Relaxed structures: P63/mmc C(0001) on Fd-3m Bi2Ir2O7(111)

9 cells of C(0001) on 1 of Bi2Ir2O7(111), with [2-1-10] along [10-1]; the film is strained by −1.1% and −1.1% in the plane and +0.3% along its normal. The learned potential PET-MAD placed the film on the substrate, for up to three pairs of terminations. DFT then relaxed up to 6 Å on each side of the interface, with the rest of the substrate held and the rest of the film rigid, and the same atoms of each slab alone.

The interface (Bi8C72Ir8O28), relaxed in r2SCAN+rVV10:
116
Lattice="7.2885 0 0 -3.6443 6.3121 0 0 0 38.4" pbc="T T F"
O -0.002 2.513 7.433
O -1.47 5.064 7.412
O 1.465 5.062 7.424
Bi 7.248 0.003 7.615
Ir -1.765 3.204 7.937
Ir 1.763 3.192 7.939
Ir -0.009 6.251 7.938
O 2.09 1.215 8.332
O 5.198 1.209 8.318
O 3.639 3.91 8.318
O 7.28 0.002 9.714
O -1.527 3.326 9.858
O 1.529 3.33 9.858
O 0.001 5.975 9.856
Bi 1.783 1.033 10.807
Bi 5.498 1.038 10.816
Ir -0.001 4.21 10.804
Bi 3.639 4.251 10.82
O 3.636 2.106 11.443
O 0 2.464 11.818
O -1.509 5.082 11.821
O 1.511 5.082 11.819
O 1.496 0.859 13.312
O 5.801 0.864 13.305
O 3.643 4.59 13.309
Ir 0.003 2.108 13.8
Bi 3.647 2.096 13.838
Ir -1.819 5.26 13.8
Ir 1.82 5.26 13.799
O -1.493 3.342 14.315
O 1.503 3.348 14.313
O -0.004 5.937 14.315
O -0.024 1.742 15.742
O 2.15 5.423 15.74
O -2.124 5.461 15.744
O 3.647 2.096 15.973
Ir 0.001 0 16.747
Bi -1.682 2.983 16.833
Bi 1.897 3.361 16.821
Bi -0.22 6.275 16.834
O 0.001 4.202 17.595
O 1.49 0.816 17.691
O 5.845 0.884 17.693
O 3.608 4.616 17.687
C 1.122 0.024 20.609
C 3.552 0.024 20.604
C 5.983 0.025 20.605
C -0.092 0.725 20.598
C 2.336 0.725 20.603
C 4.768 0.725 20.597
C -0.092 2.127 20.58
C 2.337 2.128 20.595
C 4.767 2.128 20.589
C -1.306 2.83 20.581
C 1.122 2.83 20.587
C 3.552 2.831 20.601
C -1.308 4.234 20.6
C 1.123 4.234 20.605
C 3.552 4.234 20.61
C -2.522 4.935 20.611
C -0.093 4.934 20.61
C 2.338 4.935 20.61
C 1.16 0.067 23.952
C 3.589 0.067 23.951
C 6.019 0.067 23.953
C 1.161 1.469 23.951
C 3.59 1.47 23.951
C 6.02 1.469 23.951
C -0.054 2.171 23.95
C 2.375 2.171 23.952
C 4.805 2.171 23.95
C -0.055 3.573 23.951
C 2.376 3.574 23.952
C 4.805 3.574 23.951
C -1.269 4.275 23.952
C 1.16 4.275 23.951
C 3.591 4.275 23.952
C -1.27 5.677 23.952
C 1.16 5.677 23.952
C 3.59 5.678 23.953
C 1.138 0.075 27.295
C 3.567 0.075 27.295
C 5.997 0.075 27.295
C -0.077 0.777 27.295
C 2.352 0.777 27.295
C 4.782 0.777 27.295
C -0.077 2.179 27.295
C 2.353 2.179 27.295
C 4.782 2.179 27.295
C -1.292 2.881 27.295
C 1.138 2.881 27.295
C 3.567 2.881 27.295
C -1.292 4.284 27.295
C 1.138 4.284 27.295
C 3.567 4.284 27.295
C -2.507 4.985 27.295
C -0.077 4.985 27.295
C 2.352 4.985 27.295
C 1.124 0.071 30.816
C 3.553 0.071 30.816
C 5.983 0.071 30.816
C 1.124 1.474 30.816
C 3.553 1.474 30.816
C 5.983 1.474 30.816
C -0.091 2.175 30.816
C 2.338 2.175 30.816
C 4.768 2.175 30.816
C -0.091 3.578 30.816
C 2.338 3.578 30.816
C 4.768 3.578 30.816
C -1.306 4.279 30.816
C 1.124 4.279 30.816
C 3.553 4.279 30.816
C -1.306 5.682 30.816
C 1.124 5.682 30.816
C 3.553 5.682 30.816

The strained slab of P63/mmc C(0001) alone (C72), relaxed in r2SCAN+rVV10:
72
Lattice="7.2885 0 0 -3.6443 6.3121 0 0 0 24" pbc="T T F"
C 1.131 0.075 6.799
C 3.561 0.075 6.799
C 5.99 0.075 6.799
C -0.084 0.776 6.798
C 2.346 0.777 6.798
C 4.776 0.776 6.799
C -0.083 2.179 6.798
C 2.346 2.179 6.799
C 4.775 2.179 6.799
C -1.299 2.88 6.798
C 1.131 2.88 6.799
C 3.561 2.881 6.798
C -1.299 4.284 6.799
C 1.132 4.283 6.799
C 3.561 4.283 6.798
C -2.514 4.984 6.799
C -0.084 4.984 6.798
C 2.346 4.985 6.799
C 1.173 0.096 10.271
C 3.602 0.096 10.271
C 6.032 0.097 10.271
C 1.173 1.499 10.272
C 3.602 1.499 10.272
C 6.032 1.499 10.272
C -0.042 2.2 10.271
C 2.387 2.2 10.271
C 4.817 2.2 10.271
C -0.043 3.603 10.272
C 2.387 3.603 10.272
C 4.816 3.603 10.272
C -1.258 4.304 10.271
C 1.172 4.304 10.271
C 3.602 4.304 10.271
C -1.256 5.707 10.272
C 1.173 5.707 10.272
C 3.602 5.707 10.272
C 1.193 0.098 13.735
C 3.622 0.098 13.735
C 6.052 0.098 13.735
C -0.022 0.799 13.735
C 2.408 0.799 13.735
C 4.837 0.799 13.735
C -0.022 2.201 13.735
C 2.408 2.201 13.735
C 4.837 2.201 13.735
C -1.237 2.903 13.735
C 1.193 2.903 13.735
C 3.622 2.903 13.735
C -1.237 4.306 13.735
C 1.193 4.306 13.735
C 3.622 4.306 13.735
C -2.451 5.007 13.735
C -0.022 5.007 13.735
C 2.408 5.007 13.735
C 1.179 0.093 17.257
C 3.608 0.093 17.257
C 6.038 0.093 17.257
C 1.179 1.496 17.257
C 3.608 1.496 17.257
C 6.038 1.496 17.257
C -0.036 2.197 17.257
C 2.394 2.197 17.257
C 4.823 2.197 17.257
C -0.036 3.6 17.257
C 2.394 3.6 17.257
C 4.823 3.6 17.257
C -1.251 4.301 17.257
C 1.179 4.301 17.257
C 3.608 4.301 17.257
C -1.251 5.704 17.257
C 1.179 5.704 17.257
C 3.608 5.704 17.257

The interface (Bi8C72Ir8O28), relaxed in r2SCAN+rVV10:
116
Lattice="7.2885 0 0 -3.6443 6.3121 0 0 0 38.4" pbc="T T F"
O 5.1 1.214 7.335
O 2.144 1.284 7.337
O 3.677 3.814 7.335
O -0.005 4.208 7.359
Bi 0.218 2.15 8.172
Ir 3.644 2.105 8.241
Bi -1.895 5.047 8.174
Bi 1.667 5.424 8.176
O 7.282 0 8.969
O 3.675 0.382 9.293
O 2.135 2.935 9.295
O 5.115 2.998 9.293
O 0.002 2.479 10.728
O -1.498 5.068 10.726
O 1.493 5.076 10.728
Bi -0.002 0.004 11.148
Ir -1.819 3.157 11.234
Ir 1.821 3.159 11.235
Ir -0.001 6.309 11.235
O 2.145 1.242 11.724
O 5.142 1.236 11.724
O 3.647 3.835 11.719
O -1.492 3.325 13.208
O 1.507 3.353 13.208
O -0.005 5.94 13.212
O 3.639 6.301 13.542
Bi 1.838 1.054 14.197
Bi 5.442 1.065 14.186
Ir 0 4.204 14.215
Bi 3.637 4.177 14.201
O -0.002 2.431 15.144
O -1.539 5.089 15.139
O 1.536 5.091 15.141
O 3.636 2.093 15.231
O 1.529 0.874 16.658
O 5.745 0.879 16.666
O 3.637 4.533 16.652
Ir -1.785 5.219 17.045
Ir -0.006 2.151 17.052
Ir 1.769 5.222 17.05
Bi 3.648 2.074 17.331
O -1.489 3.342 17.499
O 1.473 3.346 17.502
O -0.009 5.904 17.506
C 5.942 0.55 20.309
C 1.088 0.552 20.306
C -0.129 1.253 20.299
C 3.518 4.758 20.311
C -2.555 5.461 20.301
C 2.3 5.458 20.297
C 3.518 0.547 20.39
C 2.302 1.251 20.372
C 4.733 1.254 20.376
C -0.126 2.656 20.369
C 2.298 2.655 20.39
C 4.732 2.658 20.396
C -1.341 3.355 20.393
C 1.087 3.359 20.392
C 3.514 3.359 20.376
C -1.342 4.755 20.374
C 1.083 4.759 20.375
C -0.13 5.459 20.394
C 0.888 0.417 23.689
C 3.318 0.414 23.696
C 5.75 0.417 23.691
C 0.891 1.819 23.692
C 3.319 1.816 23.696
C 5.746 1.819 23.693
C -0.326 2.518 23.693
C 2.106 2.52 23.696
C 4.532 2.522 23.696
C -0.325 3.92 23.695
C 2.102 3.922 23.695
C 4.534 3.924 23.694
C -1.539 4.623 23.693
C 0.888 4.625 23.695
C 3.317 4.622 23.691
C -1.542 6.026 23.692
C 0.89 6.028 23.695
C 3.318 6.025 23.688
C 0.829 0.418 27.034
C 3.259 0.418 27.034
C 5.688 0.418 27.034
C -0.386 1.119 27.034
C 2.044 1.119 27.034
C 4.473 1.119 27.034
C -0.386 2.522 27.034
C 2.044 2.522 27.034
C 4.474 2.522 27.034
C -1.6 3.223 27.034
C 0.829 3.223 27.034
C 3.259 3.223 27.034
C -1.6 4.626 27.034
C 0.829 4.626 27.034
C 3.259 4.626 27.034
C -2.815 5.327 27.034
C -0.386 5.327 27.034
C 2.044 5.327 27.034
C 0.815 0.413 30.556
C 3.245 0.413 30.556
C 5.674 0.413 30.556
C 0.815 1.816 30.556
C 3.245 1.816 30.556
C 5.674 1.816 30.556
C -0.4 2.517 30.556
C 2.03 2.517 30.556
C 4.459 2.517 30.556
C -0.4 3.92 30.556
C 2.03 3.92 30.556
C 4.459 3.92 30.556
C -1.614 4.621 30.556
C 0.815 4.621 30.556
C 3.245 4.621 30.556
C -1.614 6.024 30.556
C 0.815 6.024 30.556
C 3.245 6.024 30.556
